Relaxed structures from a DFT study of an adlayer of CH3C on Si-terminated hexagonal MoSi2(10-11)

They can include metastable forms and reference structures, such as a clean host or a free molecule. Learned potentials proposed many of the starting structures, and made any amorphous part.

A slab (C2H3Mo18Si42), relaxed in rev-vdW-DF2 with the first 27 atoms held:
65
Lattice="10.3614 0 0 -1.1248 10.3002 0 0 0 22.5" pbc="T T F"
Si 4.466 0.665 6
Si 9.451 2.389 6.018
Si 7.545 4.098 6
Si 2.169 5.822 6.018
Si 0.262 7.532 6
Si 5.248 9.255 6.018
Si 1.502 1.751 6.596
Si 4.58 5.184 6.596
Si 7.659 8.617 6.596
Si 7.383 1.099 7.139
Mo 5.476 2.832 7.148
Si 0.1 4.532 7.139
Mo 8.555 6.265 7.148
Si 3.179 7.965 7.139
Mo 1.273 9.699 7.148
Mo 9.818 0.487 7.717
Mo 2.536 3.92 7.717
Mo 5.614 7.354 7.717
Si 3.408 1.566 8.296
Mo 8.417 3.292 8.287
Si 6.487 4.999 8.296
Mo 1.134 6.726 8.287
Si -0.796 8.433 8.296
Mo 4.213 10.159 8.287
Si 0.491 2.657 8.839
Si 3.57 6.09 8.839
Si 6.649 9.524 8.839
Si 1.373 0.371 9.348
Si 6.367 2.115 9.423
Si 4.466 3.808 9.376
Si 9.445 5.525 9.432
Si 7.55 7.239 9.366
Si 2.155 8.971 9.428
Si 8.778 1.488 10.084
Si 1.497 4.897 10.095
Si 4.563 8.349 10.068
Mo 2.355 2.523 10.508
Mo 5.409 5.998 10.485
Mo 8.514 9.425 10.475
Si 4.279 0.801 10.569
Si 7.365 4.281 10.593
Si 0.061 7.7 10.572
Mo 6.718 0.215 11.141
Mo 9.806 3.629 11.207
Mo 2.487 7.07 11.167
Mo 5.274 3.063 11.596
Mo 8.326 6.497 11.604
Mo 1.016 9.9 11.614
Si 0.295 1.264 11.848
Si 3.381 4.719 11.868
Si 6.453 8.153 11.854
Si 7.666 2.405 12.225
Si 0.385 5.889 12.232
Si 3.465 9.322 12.346
Si 8.739 0 12.82
Si 6.293 5.183 12.824
Si 9.341 8.599 12.841
Si 3.4 1.808 12.916
Si 1.542 3.38 12.852
Si 4.549 6.913 12.852
C 2.236 10.264 13.421
C 1.856 9.867 14.834
H 1.744 8.772 14.907
H 2.021 0.016 15.133
H 2.623 10.178 15.563

A slab (C2H3Mo18Si42), relaxed in rev-vdW-DF2 with the first 27 atoms held:
65
Lattice="10.3614 0 0 -1.1248 10.3002 0 0 0 22.5" pbc="T T F"
Si 4.466 0.665 6
Si 9.451 2.389 6.018
Si 7.545 4.098 6
Si 2.169 5.822 6.018
Si 0.262 7.532 6
Si 5.248 9.255 6.018
Si 1.502 1.751 6.596
Si 4.58 5.184 6.596
Si 7.659 8.617 6.596
Si 7.383 1.099 7.139
Mo 5.476 2.832 7.148
Si 0.1 4.532 7.139
Mo 8.555 6.265 7.148
Si 3.179 7.965 7.139
Mo 1.273 9.699 7.148
Mo 9.818 0.487 7.717
Mo 2.536 3.92 7.717
Mo 5.614 7.354 7.717
Si 3.408 1.566 8.296
Mo 8.417 3.292 8.287
Si 6.487 4.999 8.296
Mo 1.134 6.726 8.287
Si -0.796 8.433 8.296
Mo 4.213 10.159 8.287
Si 0.491 2.657 8.839
Si 3.57 6.09 8.839
Si 6.649 9.524 8.839
Si 1.401 0.368 9.366
Si 6.358 2.105 9.426
Si 4.475 3.797 9.375
Si 9.436 5.547 9.439
Si 7.549 7.239 9.38
Si 2.159 8.973 9.433
Si 8.765 1.472 10.054
Si 1.474 4.916 10.079
Si 4.556 8.333 10.063
Mo 2.348 2.565 10.488
Mo 5.427 5.978 10.476
Mo 8.497 9.438 10.479
Si 4.274 0.847 10.595
Si 7.371 4.253 10.629
Si 0.064 7.715 10.606
Mo 9.818 3.606 11.133
Mo 6.708 0.158 11.159
Mo 2.492 7.067 11.16
Mo 5.282 3.056 11.616
Mo 8.334 6.505 11.639
Mo 1.04 9.931 11.629
Si 0.324 1.286 11.809
Si 3.457 4.756 11.782
Si 6.419 8.099 11.804
Si 7.634 2.307 12.232
Si 0.371 5.849 12.247
Si 3.454 9.271 12.223
Si 3.244 1.719 12.84
Si 1.651 3.57 12.819
Si 6.285 5.176 12.839
Si 9.346 8.675 12.847
Si 7.537 10.299 12.818
Si 4.552 6.894 12.852
C 9.314 1.932 13.091
C 9.577 2.292 14.555
H 9.617 3.382 14.706
H 0.16 1.863 14.921
H 8.767 1.901 15.194

A slab (C2H3Mo18Si42), relaxed in rev-vdW-DF2 with the first 27 atoms held:
65
Lattice="10.3614 0 0 -1.1248 10.3002 0 0 0 22.5" pbc="T T F"
Si 4.466 0.665 6
Si 9.451 2.389 6.018
Si 7.545 4.098 6
Si 2.169 5.822 6.018
Si 0.262 7.532 6
Si 5.248 9.255 6.018
Si 1.502 1.751 6.596
Si 4.58 5.184 6.596
Si 7.659 8.617 6.596
Si 7.383 1.099 7.139
Mo 5.476 2.832 7.148
Si 0.1 4.532 7.139
Mo 8.555 6.265 7.148
Si 3.179 7.965 7.139
Mo 1.273 9.699 7.148
Mo 9.818 0.487 7.717
Mo 2.536 3.92 7.717
Mo 5.614 7.354 7.717
Si 3.408 1.566 8.296
Mo 8.417 3.292 8.287
Si 6.487 4.999 8.296
Mo 1.134 6.726 8.287
Si -0.796 8.433 8.296
Mo 4.213 10.159 8.287
Si 0.491 2.657 8.839
Si 3.57 6.09 8.839
Si 6.649 9.524 8.839
Si 1.388 0.368 9.375
Si 6.356 2.096 9.441
Si 4.467 3.811 9.363
Si 9.446 5.542 9.416
Si 7.551 7.241 9.373
Si 2.171 8.979 9.431
Si 8.739 1.487 10.128
Si 1.491 4.91 10.069
Si 4.58 8.358 10.087
Mo 2.33 2.55 10.487
Mo 5.431 6.003 10.475
Mo 8.494 9.424 10.506
Si 4.297 0.855 10.601
Si 7.336 4.269 10.553
Si 0.077 7.701 10.573
Mo 6.714 0.185 11.248
Mo 9.771 3.633 11.156
Mo 2.512 7.057 11.181
Mo 5.243 3.091 11.58
Mo 8.357 6.455 11.601
Mo 1.063 9.908 11.615
Si 0.358 1.33 11.815
Si 3.371 4.708 11.809
Si 6.497 8.107 11.838
Si 0.406 5.815 12.214
Si 3.441 9.27 12.226
Si 7.64 2.521 12.319
Si 3.244 1.746 12.833
Si 6.331 5.157 12.815
Si 4.572 6.864 12.824
Si 1.47 3.438 12.85
Si -0.86 8.454 12.87
Si 7.908 10.195 12.906
C 7.536 0.914 13.268
H 5.855 1.372 14.544
C 6.806 0.814 14.593
H 5.444 10.066 14.836
H 7.403 1.232 15.421

A slab (C6H9Mo18Si42), relaxed in rev-vdW-DF2 with the first 27 atoms held:
75
Lattice="10.3614 0 0 -1.1248 10.3002 0 0 0 22.5" pbc="T T F"
Si 4.466 0.665 6
Si 9.451 2.389 6.018
Si 7.545 4.098 6
Si 2.169 5.822 6.018
Si 0.262 7.532 6
Si 5.248 9.255 6.018
Si 1.502 1.751 6.596
Si 4.58 5.184 6.596
Si 7.659 8.617 6.596
Si 7.383 1.099 7.139
Mo 5.476 2.832 7.148
Si 0.1 4.532 7.139
Mo 8.555 6.265 7.148
Si 3.179 7.965 7.139
Mo 1.273 9.699 7.148
Mo 9.818 0.487 7.717
Mo 2.536 3.92 7.717
Mo 5.614 7.354 7.717
Si 3.408 1.566 8.296
Mo 8.417 3.292 8.287
Si 6.487 4.999 8.296
Mo 1.134 6.726 8.287
Si -0.796 8.433 8.296
Mo 4.213 10.159 8.287
Si 0.491 2.657 8.839
Si 3.57 6.09 8.839
Si 6.649 9.524 8.839
Si 1.375 0.373 9.339
Si 4.454 3.806 9.339
Si 7.533 7.239 9.339
Si 6.362 2.1 9.424
Si 9.441 5.533 9.424
Si 2.158 8.967 9.424
Si 8.784 1.466 10.073
Si 1.501 4.899 10.073
Si 4.58 8.333 10.073
Mo 2.371 2.522 10.513
Mo 5.45 5.956 10.513
Mo 8.529 9.389 10.513
Si 4.288 0.797 10.564
Si 7.367 4.23 10.564
Si 0.085 7.664 10.563
Mo 6.737 0.211 11.145
Mo 9.816 3.645 11.144
Mo 2.533 7.078 11.144
Mo 5.218 3.056 11.59
Mo 8.297 6.49 11.589
Mo 1.014 9.923 11.589
Si 0.266 1.278 11.893
Si 3.345 4.71 11.892
Si 6.423 8.144 11.893
Si 7.664 2.496 12.34
Si 0.381 5.93 12.34
Si 3.459 9.363 12.341
Si 3.326 1.817 12.927
Si 1.461 3.405 12.851
Si 6.405 5.25 12.927
Si 4.54 6.838 12.851
Si -0.878 8.683 12.926
Si 7.619 10.272 12.851
C 6.419 3.404 13.433
C 9.497 6.837 13.432
C 2.212 10.27 13.432
C 6.055 2.974 14.839
C 9.134 6.409 14.84
C 1.846 9.839 14.838
H 5.975 1.874 14.895
H 9.051 5.31 14.898
H 1.767 8.739 14.893
H 5.086 3.394 15.156
H 8.166 6.832 15.157
H 0.876 10.258 15.152
H 6.817 3.289 15.574
H -0.464 6.724 15.572
H 2.607 10.155 15.574

A slab (C6H9Mo18Si42), relaxed in rev-vdW-DF2 with the first 27 atoms held:
75
Lattice="10.3614 0 0 -1.1248 10.3002 0 0 0 22.5" pbc="T T F"
Si 4.466 0.665 6
Si 9.451 2.389 6.018
Si 7.545 4.098 6
Si 2.169 5.822 6.018
Si 0.262 7.532 6
Si 5.248 9.255 6.018
Si 1.502 1.751 6.596
Si 4.58 5.184 6.596
Si 7.659 8.617 6.596
Si 7.383 1.099 7.139
Mo 5.476 2.832 7.148
Si 0.1 4.532 7.139
Mo 8.555 6.265 7.148
Si 3.179 7.965 7.139
Mo 1.273 9.699 7.148
Mo 9.818 0.487 7.717
Mo 2.536 3.92 7.717
Mo 5.614 7.354 7.717
Si 3.408 1.566 8.296
Mo 8.417 3.292 8.287
Si 6.487 4.999 8.296
Mo 1.134 6.726 8.287
Si -0.796 8.433 8.296
Mo 4.213 10.159 8.287
Si 0.491 2.657 8.839
Si 3.57 6.09 8.839
Si 6.649 9.524 8.839
Si 1.381 0.361 9.332
Si 6.362 2.106 9.42
Si 4.469 3.798 9.377
Si 9.435 5.533 9.446
Si 7.528 7.234 9.35
Si 2.158 8.977 9.423
Si 4.563 8.328 10.046
Si 8.782 1.466 10.055
Si 1.484 4.9 10.079
Mo 2.345 2.529 10.532
Mo 5.436 5.982 10.479
Mo 8.526 9.406 10.508
Si 4.283 0.817 10.573
Si 7.375 4.251 10.63
Si 0.064 7.666 10.568
Mo 6.741 0.176 11.122
Mo 2.503 7.087 11.113
Mo 9.827 3.622 11.16
Mo 5.288 3.062 11.595
Mo 8.277 6.509 11.634
Mo 1.018 9.915 11.598
Si 0.318 1.289 11.803
Si 3.455 4.781 11.847
Si 6.357 8.087 11.86
Si 7.651 2.306 12.228
Si 3.459 9.316 12.311
Si 0.366 5.979 12.392
Si 7.519 10.245 12.819
Si 3.447 1.786 12.935
Si 1.716 3.548 12.884
Si 6.216 5.189 12.861
Si 4.475 6.918 12.869
Si -0.886 8.765 12.912
C 9.317 1.89 13.102
C 9.464 6.922 13.449
C 2.261 10.254 13.429
C 9.585 2.207 14.574
H 9.691 3.287 14.749
C 1.912 9.804 14.834
H 0.143 1.718 14.935
C 9.062 6.554 14.865
H 1.803 8.707 14.872
H 8.947 5.462 14.964
H 8.095 7.006 15.138
H 8.752 1.85 15.203
H 0.96 10.242 15.176
H -0.546 6.881 15.602
H 2.695 10.088 15.559

A slab (C6H9Mo18Si42), relaxed in rev-vdW-DF2 with the first 27 atoms held:
75
Lattice="10.3614 0 0 -1.1248 10.3002 0 0 0 22.5" pbc="T T F"
Si 4.466 0.665 6
Si 9.451 2.389 6.018
Si 7.545 4.098 6
Si 2.169 5.822 6.018
Si 0.262 7.532 6
Si 5.248 9.255 6.018
Si 1.502 1.751 6.596
Si 4.58 5.184 6.596
Si 7.659 8.617 6.596
Si 7.383 1.099 7.139
Mo 5.476 2.832 7.148
Si 0.1 4.532 7.139
Mo 8.555 6.265 7.148
Si 3.179 7.965 7.139
Mo 1.273 9.699 7.148
Mo 9.818 0.487 7.717
Mo 2.536 3.92 7.717
Mo 5.614 7.354 7.717
Si 3.408 1.566 8.296
Mo 8.417 3.292 8.287
Si 6.487 4.999 8.296
Mo 1.134 6.726 8.287
Si -0.796 8.433 8.296
Mo 4.213 10.159 8.287
Si 0.491 2.657 8.839
Si 3.57 6.09 8.839
Si 6.649 9.524 8.839
Si 1.367 0.367 9.342
Si 6.36 2.099 9.435
Si 4.464 3.813 9.36
Si 9.439 5.529 9.425
Si 7.541 7.243 9.357
Si 2.163 8.986 9.421
Si 8.752 1.486 10.128
Si 1.494 4.895 10.066
Si 4.577 8.359 10.071
Mo 2.342 2.516 10.52
Mo 5.435 6.01 10.477
Mo 8.519 9.413 10.527
Si 4.313 0.818 10.582
Si 7.347 4.266 10.57
Si 0.067 7.662 10.573
Mo 2.521 7.083 11.117
Mo 6.747 0.196 11.177
Mo 9.794 3.637 11.158
Mo 5.24 3.104 11.559
Mo 8.306 6.443 11.612
Mo 1.042 9.908 11.591
Si 0.326 1.309 11.842
Si 3.351 4.729 11.858
Si 6.444 8.088 11.861
Si 7.635 2.474 12.316
Si 0.406 5.879 12.336
Si 3.479 9.343 12.345
Si 6.262 5.172 12.835
Si 4.496 6.884 12.838
Si 3.401 1.816 12.924
Si 1.497 3.406 12.871
Si 7.864 10.1 12.899
Si -0.655 8.604 13.004
C 7.533 0.863 13.272
C 2.253 10.267 13.438
C 9.548 6.785 13.452
C 6.794 0.768 14.59
H 5.873 1.374 14.555
C 9.131 6.322 14.835
H 5.38 10.026 14.813
H 8.996 5.228 14.852
H 1.828 8.767 14.941
C 1.9 9.866 14.856
H 8.174 6.775 15.137
H 0.931 10.288 15.173
H 7.409 1.137 15.429
H -0.473 6.58 15.597
H 2.667 10.2 15.577

A slab (C6H9Mo18Si42), relaxed in rev-vdW-DF2 with the first 27 atoms held:
75
Lattice="10.3614 0 0 -1.1248 10.3002 0 0 0 22.5" pbc="T T F"
Si 4.466 0.665 6
Si 9.451 2.389 6.018
Si 7.545 4.098 6
Si 2.169 5.822 6.018
Si 0.262 7.532 6
Si 5.248 9.255 6.018
Si 1.502 1.751 6.596
Si 4.58 5.184 6.596
Si 7.659 8.617 6.596
Si 7.383 1.099 7.139
Mo 5.476 2.832 7.148
Si 0.1 4.532 7.139
Mo 8.555 6.265 7.148
Si 3.179 7.965 7.139
Mo 1.273 9.699 7.148
Mo 9.818 0.487 7.717
Mo 2.536 3.92 7.717
Mo 5.614 7.354 7.717
Si 3.408 1.566 8.296
Mo 8.417 3.292 8.287
Si 6.487 4.999 8.296
Mo 1.134 6.726 8.287
Si -0.796 8.433 8.296
Mo 4.213 10.159 8.287
Si 0.491 2.657 8.839
Si 3.57 6.09 8.839
Si 6.649 9.524 8.839
Si 1.391 0.377 9.357
Si 6.369 2.114 9.419
Si 4.46 3.809 9.36
Si 9.442 5.54 9.435
Si 7.541 7.237 9.363
Si 2.154 8.956 9.428
Si 8.777 1.492 10.064
Si 1.463 4.938 10.129
Si 4.534 8.348 10.125
Si 4.27 0.824 10.543
Mo 2.36 2.571 10.508
Mo 5.421 5.982 10.523
Mo 8.495 9.441 10.479
Si 7.37 4.249 10.594
Si 0.084 7.71 10.571
Mo 6.715 0.199 11.143
Mo 9.819 3.627 11.178
Mo 2.506 7.057 11.194
Mo 5.252 2.983 11.612
Mo 8.335 6.535 11.58
Mo 1.045 9.929 11.557
Si 0.287 1.236 11.835
Si 3.401 4.67 11.807
Si 6.488 8.188 11.756
Si 7.704 2.433 12.349
Si 0.359 5.911 12.316
Si 3.454 9.3 12.296
Si -0.934 8.615 12.816
Si 7.599 10.296 12.846
Si 3.335 1.557 12.866
Si 1.655 3.239 12.912
Si 4.693 6.525 12.893
Si 6.693 5.194 13.036
C 0.219 4.325 13.287
C 3.407 7.753 13.325
C 6.491 3.361 13.446
C 9.863 4.218 14.614
H 8.952 4.843 14.611
C 2.641 7.67 14.63
H 1.715 8.267 14.574
C 6.064 2.914 14.833
H 9.556 3.181 14.83
H 5.949 1.818 14.869
H 2.357 6.631 14.87
H 5.095 3.355 15.12
H 0.136 4.566 15.447
H 3.242 8.057 15.472
H 6.807 3.201 15.598

A slab (C8H12Mo18Si42), relaxed in rev-vdW-DF2 with the first 27 atoms held:
80
Lattice="10.3614 0 0 -1.1248 10.3002 0 0 0 22.5" pbc="T T F"
Si 4.466 0.665 6
Si 9.451 2.389 6.018
Si 7.545 4.098 6
Si 2.169 5.822 6.018
Si 0.262 7.532 6
Si 5.248 9.255 6.018
Si 1.502 1.751 6.596
Si 4.58 5.184 6.596
Si 7.659 8.617 6.596
Si 7.383 1.099 7.139
Mo 5.476 2.832 7.148
Si 0.1 4.532 7.139
Mo 8.555 6.265 7.148
Si 3.179 7.965 7.139
Mo 1.273 9.699 7.148
Mo 9.818 0.487 7.717
Mo 2.536 3.92 7.717
Mo 5.614 7.354 7.717
Si 3.408 1.566 8.296
Mo 8.417 3.292 8.287
Si 6.487 4.999 8.296
Mo 1.134 6.726 8.287
Si -0.796 8.433 8.296
Mo 4.213 10.159 8.287
Si 0.491 2.657 8.839
Si 3.57 6.09 8.839
Si 6.649 9.524 8.839
Si 1.374 0.373 9.334
Si 4.455 3.805 9.344
Si 7.546 7.236 9.334
Si 9.437 5.522 9.425
Si 2.161 8.983 9.415
Si 6.36 2.098 9.463
Si 8.762 1.486 10.097
Si 1.494 4.898 10.072
Si 4.585 8.347 10.065
Mo 2.358 2.527 10.524
Mo 5.451 5.976 10.494
Mo 8.519 9.4 10.512
Si 4.328 0.824 10.585
Si 7.35 4.2 10.592
Si 0.086 7.666 10.56
Mo 2.534 7.084 11.122
Mo 6.77 0.149 11.173
Mo 9.786 3.642 11.187
Mo 5.2 3.132 11.623
Mo 8.323 6.476 11.578
Mo 1.033 9.912 11.572
Si 0.34 1.332 11.844
Si 6.473 8.111 11.833
Si 3.306 4.714 11.896
Si 0.398 5.909 12.34
Si 3.452 9.344 12.321
Si 7.715 2.741 12.713
Si 4.47 6.879 12.808
Si 7.913 10.198 12.849
Si 3.342 1.815 12.931
Si 1.479 3.419 12.894
Si 6.393 5.438 12.875
Si -0.688 8.62 12.977
C 7.503 0.901 13.171
C 2.248 10.269 13.439
C 6.287 3.671 13.513
C 9.541 6.814 13.454
C 6.816 0.541 14.488
H 5.757 0.834 14.458
H 5.707 9.75 14.652
H 8.987 5.247 14.843
C 9.132 6.341 14.835
C 1.885 9.837 14.845
C 5.751 3.582 14.941
H 1.804 8.738 14.902
H 4.899 4.27 15.072
H 5.391 2.58 15.201
H 8.183 6.803 15.156
H 0.921 10.262 15.169
H 7.288 1.023 15.361
H -0.464 6.582 15.593
H 2.65 10.146 15.581
H 6.52 3.864 15.682

A slab (C8H12Mo18Si42), relaxed in rev-vdW-DF2 with the first 27 atoms held:
80
Lattice="10.3614 0 0 -1.1248 10.3002 0 0 0 22.5" pbc="T T F"
Si 4.466 0.665 6
Si 9.451 2.389 6.018
Si 7.545 4.098 6
Si 2.169 5.822 6.018
Si 0.262 7.532 6
Si 5.248 9.255 6.018
Si 1.502 1.751 6.596
Si 4.58 5.184 6.596
Si 7.659 8.617 6.596
Si 7.383 1.099 7.139
Mo 5.476 2.832 7.148
Si 0.1 4.532 7.139
Mo 8.555 6.265 7.148
Si 3.179 7.965 7.139
Mo 1.273 9.699 7.148
Mo 9.818 0.487 7.717
Mo 2.536 3.92 7.717
Mo 5.614 7.354 7.717
Si 3.408 1.566 8.296
Mo 8.417 3.292 8.287
Si 6.487 4.999 8.296
Mo 1.134 6.726 8.287
Si -0.796 8.433 8.296
Mo 4.213 10.159 8.287
Si 0.491 2.657 8.839
Si 3.57 6.09 8.839
Si 6.649 9.524 8.839
Si 1.386 0.361 9.321
Si 4.452 3.8 9.337
Si 7.527 7.242 9.345
Si 6.352 2.103 9.426
Si 9.434 5.536 9.44
Si 2.162 8.967 9.425
Si 8.77 1.469 10.069
Si 1.483 4.906 10.082
Si 4.573 8.325 10.062
Mo 2.358 2.527 10.521
Mo 5.448 5.955 10.508
Mo 8.533 9.406 10.504
Si 4.289 0.812 10.574
Si 7.368 4.219 10.582
Si 0.08 7.674 10.566
Mo 6.746 0.2 11.135
Mo 2.522 7.088 11.137
Mo 9.824 3.619 11.171
Mo 5.212 3.057 11.583
Mo 8.288 6.522 11.606
Mo 1.015 9.923 11.587
Si 0.322 1.278 11.787
Si 3.422 4.78 11.859
Si 6.356 8.105 11.86
Si 3.456 9.36 12.335
Si 7.674 2.455 12.388
Si 0.359 5.997 12.392
Si 7.506 10.291 12.821
Si 3.381 1.794 12.933
Si 1.668 3.539 12.854
Si 6.415 5.257 12.93
Si 4.539 6.869 12.888
Si -0.913 8.774 12.908
C 9.394 1.895 13.104
C 6.468 3.433 13.442
C 2.229 10.269 13.445
C 9.461 6.936 13.453
C 9.682 2.184 14.582
C 6.048 3.005 14.838
H 9.72 3.265 14.788
C 1.863 9.812 14.842
H 0.273 1.743 14.911
H 5.971 1.905 14.9
C 9.074 6.557 14.868
H 1.776 8.712 14.877
H 8.977 5.462 14.965
H 5.065 3.42 15.118
H 8.885 1.758 15.217
H 8.103 6.998 15.154
H 0.896 10.228 15.17
H 6.778 3.326 15.604
H -0.535 6.89 15.604
H 2.627 10.108 15.583

A slab (C8H12Mo18Si42), relaxed in rev-vdW-DF2 with the first 27 atoms held:
80
Lattice="10.3614 0 0 -1.1248 10.3002 0 0 0 22.5" pbc="T T F"
Si 4.466 0.665 6
Si 9.451 2.389 6.018
Si 7.545 4.098 6
Si 2.169 5.822 6.018
Si 0.262 7.532 6
Si 5.248 9.255 6.018
Si 1.502 1.751 6.596
Si 4.58 5.184 6.596
Si 7.659 8.617 6.596
Si 7.383 1.099 7.139
Mo 5.476 2.832 7.148
Si 0.1 4.532 7.139
Mo 8.555 6.265 7.148
Si 3.179 7.965 7.139
Mo 1.273 9.699 7.148
Mo 9.818 0.487 7.717
Mo 2.536 3.92 7.717
Mo 5.614 7.354 7.717
Si 3.408 1.566 8.296
Mo 8.417 3.292 8.287
Si 6.487 4.999 8.296
Mo 1.134 6.726 8.287
Si -0.796 8.433 8.296
Mo 4.213 10.159 8.287
Si 0.491 2.657 8.839
Si 3.57 6.09 8.839
Si 6.649 9.524 8.839
Si 1.364 0.365 9.342
Si 4.477 3.808 9.345
Si 6.362 2.105 9.43
Si 9.434 5.528 9.43
Si 7.545 7.238 9.351
Si 2.154 8.977 9.434
Si 8.74 1.481 10.108
Si 1.486 4.899 10.07
Si 4.557 8.365 10.069
Mo 2.34 2.523 10.519
Mo 5.425 6.02 10.488
Mo 8.514 9.414 10.522
Si 4.306 0.825 10.576
Si 7.354 4.28 10.577
Si 0.068 7.648 10.595
Mo 2.533 7.055 11.144
Mo 6.728 0.221 11.158
Mo 9.81 3.622 11.164
Mo 5.243 3.107 11.567
Mo 8.299 6.449 11.608
Mo 1.039 9.924 11.602
Si 0.271 1.27 11.772
Si 3.411 4.723 11.781
Si 6.513 8.164 11.79
Si 7.645 2.469 12.312
Si 0.414 5.83 12.393
Si 3.465 9.394 12.374
Si 1.385 3.392 12.848
Si 6.291 5.135 12.833
Si 4.706 7.018 12.826
Si 3.372 1.883 12.906
Si 7.923 10.134 12.943
Si -0.621 8.6 13.02
C 2.133 5.288 13.12
C 7.534 0.848 13.26
C 3.358 0.041 13.449
C 9.584 6.803 13.465
H 5.867 1.369 14.532
C 6.787 0.761 14.575
C 2.434 5.588 14.591
C 9.113 6.342 14.837
H 2.541 6.668 14.781
H 5.366 10.022 14.8
H 3.358 5.093 14.927
H 8.971 5.248 14.853
C 1.873 9.974 14.875
H 1.783 8.879 14.987
H 8.146 6.796 15.108
H 2.034 0.117 15.179
H 1.611 5.223 15.229
H 7.397 1.13 15.417
H 3.765 0.014 15.592
H -0.52 6.598 15.627

A slab (C8H12Mo18Si42), relaxed in rev-vdW-DF2 with the first 27 atoms held:
80
Lattice="10.3614 0 0 -1.1248 10.3002 0 0 0 22.5" pbc="T T F"
Si 4.466 0.665 6
Si 9.451 2.389 6.018
Si 7.545 4.098 6
Si 2.169 5.822 6.018
Si 0.262 7.532 6
Si 5.248 9.255 6.018
Si 1.502 1.751 6.596
Si 4.58 5.184 6.596
Si 7.659 8.617 6.596
Si 7.383 1.099 7.139
Mo 5.476 2.832 7.148
Si 0.1 4.532 7.139
Mo 8.555 6.265 7.148
Si 3.179 7.965 7.139
Mo 1.273 9.699 7.148
Mo 9.818 0.487 7.717
Mo 2.536 3.92 7.717
Mo 5.614 7.354 7.717
Si 3.408 1.566 8.296
Mo 8.417 3.292 8.287
Si 6.487 4.999 8.296
Mo 1.134 6.726 8.287
Si -0.796 8.433 8.296
Mo 4.213 10.159 8.287
Si 0.491 2.657 8.839
Si 3.57 6.09 8.839
Si 6.649 9.524 8.839
Si 1.387 0.373 9.337
Si 7.543 7.246 9.348
Si 6.371 2.107 9.427
Si 4.469 3.807 9.355
Si 2.159 8.971 9.418
Si 9.436 5.527 9.46
Si 8.756 1.494 10.123
Si 1.448 4.923 10.114
Si 4.564 8.358 10.063
Mo 2.358 2.547 10.492
Mo 5.429 6.011 10.494
Mo 8.534 9.43 10.507
Si 4.303 0.816 10.576
Si 7.393 4.285 10.598
Si 0.054 7.652 10.587
Mo 6.729 0.196 11.148
Mo 9.825 3.572 11.189
Mo 2.492 7.064 11.165
Mo 5.263 3.096 11.563
Mo 8.281 6.522 11.623
Mo 1.065 9.895 11.575
Si 0.345 1.248 11.766
Si 3.418 4.766 11.771
Si 6.365 8.071 11.907
Si 7.647 2.423 12.291
Si 3.499 9.299 12.334
Si 0.424 6.04 12.665
Si 1.737 3.186 12.829
Si 6.281 5.165 12.84
Si 4.473 6.85 12.891
Si -0.688 8.778 12.95
Si 7.647 9.956 12.867
Si 3.628 1.745 13.022
C 7.526 0.894 13.33
C 0.311 4.259 13.254
C 9.398 7.014 13.489
C 2.314 10.23 13.454
H 8.903 4.13 14.514
C 6.764 0.807 14.632
H 5.871 1.458 14.607
C -0.389 3.871 14.555
H 10.024 2.781 14.717
C 1.919 9.765 14.843
H 5.298 10.08 14.847
C 8.827 6.872 14.899
H 1.766 8.671 14.86
H 8.363 5.896 15.073
H 8.04 7.627 15.065
H 0.979 10.236 15.177
H 0.051 4.368 15.436
H 7.39 1.14 15.478
H 2.696 10.002 15.591
H -0.759 7.027 15.671

A slab (C12H18Mo18Si42), relaxed in rev-vdW-DF2 with the first 27 atoms held:
90
Lattice="10.3614 0 0 -1.1248 10.3002 0 0 0 22.5" pbc="T T F"
Si 4.466 0.665 6
Si 9.451 2.389 6.018
Si 7.545 4.098 6
Si 2.169 5.822 6.018
Si 0.262 7.532 6
Si 5.248 9.255 6.018
Si 1.502 1.751 6.596
Si 4.58 5.184 6.596
Si 7.659 8.617 6.596
Si 7.383 1.099 7.139
Mo 5.476 2.832 7.148
Si 0.1 4.532 7.139
Mo 8.555 6.265 7.148
Si 3.179 7.965 7.139
Mo 1.273 9.699 7.148
Mo 9.818 0.487 7.717
Mo 2.536 3.92 7.717
Mo 5.614 7.354 7.717
Si 3.408 1.566 8.296
Mo 8.417 3.292 8.287
Si 6.487 4.999 8.296
Mo 1.134 6.726 8.287
Si -0.796 8.433 8.296
Mo 4.213 10.159 8.287
Si 0.491 2.657 8.839
Si 3.57 6.09 8.839
Si 6.649 9.524 8.839
Si 4.469 3.789 9.336
Si 7.544 7.227 9.312
Si 1.343 0.379 9.377
Si 6.38 2.092 9.444
Si 9.437 5.547 9.421
Si 2.131 8.977 9.426
Si 1.474 4.883 10.036
Si 4.561 8.332 10.045
Si 8.806 1.474 10.103
Mo 5.453 5.979 10.505
Mo 8.511 9.352 10.488
Si 4.296 0.779 10.572
Mo 2.38 2.507 10.566
Si 7.342 4.243 10.572
Si 0.094 7.681 10.566
Mo 9.781 3.669 11.091
Mo 6.751 0.171 11.164
Mo 2.558 7.023 11.162
Mo 5.197 3.045 11.627
Mo 8.301 6.5 11.579
Mo 1.032 9.921 11.573
Si 6.535 8.172 11.742
Si 3.38 4.68 11.76
Si 0.631 1.472 12.412
Si 7.666 2.592 12.404
Si 0.36 6.031 12.377
Si 3.505 9.306 12.354
Si 9.011 0.229 12.728
Si 1.246 3.77 12.722
Si 4.599 6.942 12.753
Si 6.441 5.331 12.928
Si -0.824 8.738 12.918
Si 3.272 1.755 13.047
C 2.142 5.504 13.049
C 5.271 8.828 13.057
C 6.396 3.512 13.468
C 9.521 6.936 13.465
C 2.346 10.227 13.455
C 1.639 2.391 13.874
C 5.571 9.141 14.528
C 2.405 5.68 14.555
H 5.541 10.224 14.718
H 2.603 6.729 14.815
H 6.561 8.773 14.836
C 1.962 9.724 14.837
H 5.885 2.01 14.949
C 5.997 3.105 14.874
H 3.266 5.083 14.89
H 9.044 5.39 14.912
C 9.107 6.492 14.856
H 1.99 8.621 14.868
H 1.529 5.364 15.148
H 8.116 6.885 15.14
H 0.941 10.015 15.123
H 5.031 3.548 15.17
H 4.824 8.669 15.189
C 1.244 2.378 15.342
H 0.296 2.925 15.501
H 6.75 3.415 15.622
H -0.533 6.822 15.626
H 2.651 10.091 15.621
H 1.093 1.36 15.731
H 2.007 2.861 15.976
